Relaxed surfaces of La2Pd4Cu3 (Cmce)

Miller indices refer to the conventional cell with roughly a = 5.5 Å, b = 15.4 Å, c = 7.8 Å. A slab's termination, or an adsorbate's site, needn't be the most stable one. Unless it was free, the lattice is the bulk crystal's, which may come from another functional.

A (010) slab (6 Cu, 4 La and 8 Pd atoms), relaxed in r2SCAN:
18
Lattice="5.5052 0 0 0 7.6935 0 0 0 23.2687" pbc="T T F"
Cu 0 0.094 8.057
Pd 1.383 5.765 8.912
Pd 4.122 5.765 8.912
La 2.753 0.461 9.532
La 0 3.325 9.551
Pd 2.753 3.719 10.379
Pd 0 0.109 10.581
Cu 1.438 5.768 11.455
Cu 4.067 5.768 11.455
Cu 1.438 1.921 11.814
Cu 4.067 1.921 11.814
Pd 0 3.956 12.687
Pd 2.753 7.566 12.89
La 2.753 4.308 13.736
La 0 7.172 13.718
Pd 1.383 1.919 14.357
Pd 4.122 1.919 14.357
Cu 0 3.941 15.212

A (010) slab with CO added as an adsorbate (1 C, 6 Cu, 4 La, 1 O and 8 Pd atoms), relaxed in r2SCAN with the first 11 atoms held:
20
Lattice="5.5052 0 0 0 7.6935 0 0 0 23.2687" pbc="T T F"
Cu 0 0.094 6.807
Pd 1.383 5.765 7.662
Pd 4.122 5.765 7.662
La 2.753 0.461 8.282
La 0 3.325 8.301
Pd 2.753 3.719 9.129
Pd 0 0.109 9.331
Cu 1.438 5.768 10.205
Cu 4.067 5.768 10.205
Cu 1.438 1.921 10.564
Cu 4.067 1.921 10.564
Pd 0 3.931 11.463
Pd 2.753 7.573 11.578
La 2.753 4.336 12.449
La 0 7.192 12.421
Pd 1.399 1.937 13.208
Pd 4.105 1.937 13.209
Cu 0 3.959 13.984
C 2.751 1.889 14.769
O 2.75 1.413 15.831

A (010) slab with CO added as an adsorbate (1 C, 6 Cu, 4 La, 1 O and 8 Pd atoms), relaxed in r2SCAN with the first 11 atoms held:
20
Lattice="5.5052 0 0 0 7.6935 0 0 0 23.2687" pbc="T T F"
Cu 0 0.094 6.807
Pd 1.383 5.765 7.662
Pd 4.122 5.765 7.662
La 2.753 0.461 8.282
La 0 3.325 8.301
Pd 2.753 3.719 9.129
Pd 0 0.109 9.331
Cu 1.438 5.768 10.205
Cu 4.067 5.768 10.205
Cu 1.438 1.921 10.564
Cu 4.067 1.921 10.564
Pd 2.753 7.582 11.397
Pd 0 3.912 11.509
La 0 7.076 12.481
La 2.753 4.419 12.578
Pd 1.354 1.888 13.207
Pd 4.153 1.888 13.207
C 2.753 0.501 13.655
Cu 0.001 3.928 14.033
O 2.754 7.034 14.081

A (010) slab with CO added as an adsorbate (1 C, 6 Cu, 4 La, 1 O and 8 Pd atoms), relaxed in r2SCAN with the first 11 atoms held:
20
Lattice="5.5052 0 0 0 7.6935 0 0 0 23.2687" pbc="T T F"
Cu 0 0.094 6.807
Pd 1.383 5.765 7.662
Pd 4.122 5.765 7.662
La 2.753 0.461 8.282
La 0 3.325 8.301
Pd 2.753 3.719 9.129
Pd 0 0.109 9.331
Cu 1.438 5.768 10.205
Cu 4.067 5.768 10.205
Cu 1.438 1.921 10.564
Cu 4.067 1.921 10.564
Pd 0 3.95 11.525
Pd 2.753 7.552 11.61
La 2.753 4.295 12.447
La 0.001 7.215 12.5
Pd 1.405 1.897 13.11
Pd 4.101 1.898 13.11
Cu 0.001 3.752 14.087
C 0.005 5.3 14.967
O 0.008 6.453 15.182
